Relaxed crystal structures

GdIrSb (Pnma), relaxed in r2SCAN:
{"group": "Pnma", "cell": {"a": 7.244, "b": 4.521, "c": 7.905}, "sites": [["Gd", "4c", 0.0129, 0.25, 0.1931], ["Ir", "4c", 0.2936, 0.25, 0.9112], ["Sb", "4c", 0.1775, 0.25, 0.5882]]}

YIrSb (Pnma), relaxed in r2SCAN:
{"group": "Pnma", "cell": {"a": 7.18, "b": 4.498, "c": 7.883}, "sites": [["Y", "4c", 0.0109, 0.25, 0.1943], ["Ir", "4c", 0.2935, 0.25, 0.9125], ["Sb", "4c", 0.1795, 0.25, 0.5893]]}

LaIrSb (Pnma), relaxed in r2SCAN:
{"group": "Pnma", "cell": {"a": 7.572, "b": 4.639, "c": 7.98}, "sites": [["La", "4c", 0.0186, 0.25, 0.1911], ["Ir", "4c", 0.2995, 0.25, 0.9078], ["Sb", "4c", 0.1737, 0.25, 0.5857]]}

ScIrSb (Pnma), relaxed in r2SCAN:
{"group": "Pnma", "cell": {"a": 6.817, "b": 4.387, "c": 7.779}, "sites": [["Sc", "4c", 0.0073, 0.25, 0.1911], ["Ir", "4c", 0.2851, 0.25, 0.9158], ["Sb", "4c", 0.1817, 0.25, 0.5936]]}

LuIrSb (F-43m), relaxed in r2SCAN:
{"group": "F-43m", "cell": {"a": 6.449}, "sites": [["Lu", "4a", 0, 0, 0], ["Ir", "4c", 0.25, 0.25, 0.25], ["Sb", "4b", 0.5, 0.5, 0.5]]}

ScIrBi (F-43m), relaxed in PBE:
{"group": "F-43m", "cell": {"a": 6.487}, "sites": [["Sc", "4a", 0, 0, 0], ["Ir", "4c", 0.25, 0.25, 0.25], ["Bi", "4b", 0.5, 0.5, 0.5]]}

ScIrAs (F-43m), relaxed in PBE:
{"group": "F-43m", "cell": {"a": 6.12}, "sites": [["Sc", "4a", 0, 0, 0], ["Ir", "4c", 0.25, 0.25, 0.25], ["As", "4b", 0.5, 0.5, 0.5]]}

ScIrAs (P-62m), relaxed in PBE:
{"group": "P-62m", "cell": {"a": 6.551, "c": 4.044}, "sites": [["Sc", "3g", 0.5778, 0, 0.5], ["Ir", "3f", 0.2466, 0, 0], ["As", "2c", "1/3", "2/3", 0], ["As", "1b", 0, 0, 0.5]]}

ScIrAs (Pnma), relaxed in PBE:
{"group": "Pnma", "cell": {"a": 6.536, "b": 4.067, "c": 7.543}, "sites": [["Sc", "4c", 0.0264, 0.25, 0.6812], ["Ir", "4c", 0.1555, 0.25, 0.0599], ["As", "4c", 0.2662, 0.25, 0.3776]]}

ScRhAs (P-62m), relaxed in PBE:
{"group": "P-62m", "cell": {"a": 6.64, "c": 3.911}, "sites": [["Sc", "3g", 0.5815, 0, 0.5], ["Rh", "3f", 0.2477, 0, 0], ["As", "2c", "1/3", "2/3", 0], ["As", "1b", 0, 0, 0.5]]}

CeIrSb (Pnma), relaxed in r2SCAN:
{"group": "Pnma", "cell": {"a": 7.389, "b": 4.598, "c": 7.914}, "sites": [["Ce", "4c", 0.0147, 0.25, 0.1942], ["Ir", "4c", 0.2897, 0.25, 0.9132], ["Sb", "4c", 0.1758, 0.25, 0.5875]]}
